Relaxed crystal structures

Ca4RhZn3 (Pmm2), relaxed in r2SCAN:
{"group": "Pmm2", "cell": {"a": 4.229, "b": 4.288, "c": 11.064}, "sites": [["Ca", "1a", 0, 0, 0], ["Ca", "1b", 0, 0.5, 0.3068], ["Ca", "1c", 0.5, 0, 0.5324], ["Ca", "1d", 0.5, 0.5, 0.7994], ["Rh", "1a", 0, 0, 0.7187], ["Zn", "1b", 0, 0.5, 0.6028], ["Zn", "1c", 0.5, 0, 0.2211], ["Zn", "1d", 0.5, 0.5, 0.0973]]}

Ca2ZnSi3 (Fmmm), relaxed in r2SCAN:
{"group": "Fmmm", "cell": {"a": 8.11, "b": 8.718, "c": 14.036}, "sites": [["Ca", "8f", 0.25, 0.25, 0.25], ["Ca", "8h", 0, 0.2449, 0], ["Zn", "8i", 0, 0, 0.3336], ["Si", "8i", 0, 0, 0.1659], ["Si", "16n", 0.2491, 0, 0.4169]]}

Ca2Rh3Sb (R-3m), relaxed in PBEsol:
{"group": "R-3m", "cell": {"a": 5.578, "c": 12.443}, "sites": [["Ca", "6c", 0, 0, 0.3744], ["Rh", "9d", 0.5, 0, 0.5], ["Sb", "3a", 0, 0, 0]]}

Ca4RhZn (C2/c), relaxed in r2SCAN:
{"group": "C2/c", "cell": {"a": 9.269, "b": 13.642, "c": 6.419, "beta": 120.44}, "sites": [["Ca", "8f", 0.1161, 0.1705, 0.0847], ["Ca", "8f", 0.2115, 0.4364, 0.2925], ["Rh", "4e", 0, 0.0009, 0.25], ["Zn", "4e", 0, 0.6359, 0.25]]}

Ca4RhZn (F-43m), relaxed in r2SCAN:
{"group": "F-43m", "cell": {"a": 13.918}, "sites": [["Ca", "24g", 0.5536, 0.25, 0.25], ["Ca", "24f", 0.1951, 0, 0], ["Ca", "16e", 0.3453, 0.3453, 0.3453], ["Rh", "16e", 0.1369, 0.1369, 0.1369], ["Zn", "16e", 0.5711, 0.5711, 0.5711]]}

Ca5Rh2Hg (I4/mcm), relaxed in r2SCAN:
{"group": "I4/mcm", "cell": {"a": 7.655, "c": 14.727}, "sites": [["Ca", "4c", 0, 0, 0], ["Ca", "16l", 0.1704, 0.6704, 0.132], ["Rh", "8h", 0.3783, 0.8783, 0], ["Hg", "4a", 0, 0, 0.25]]}
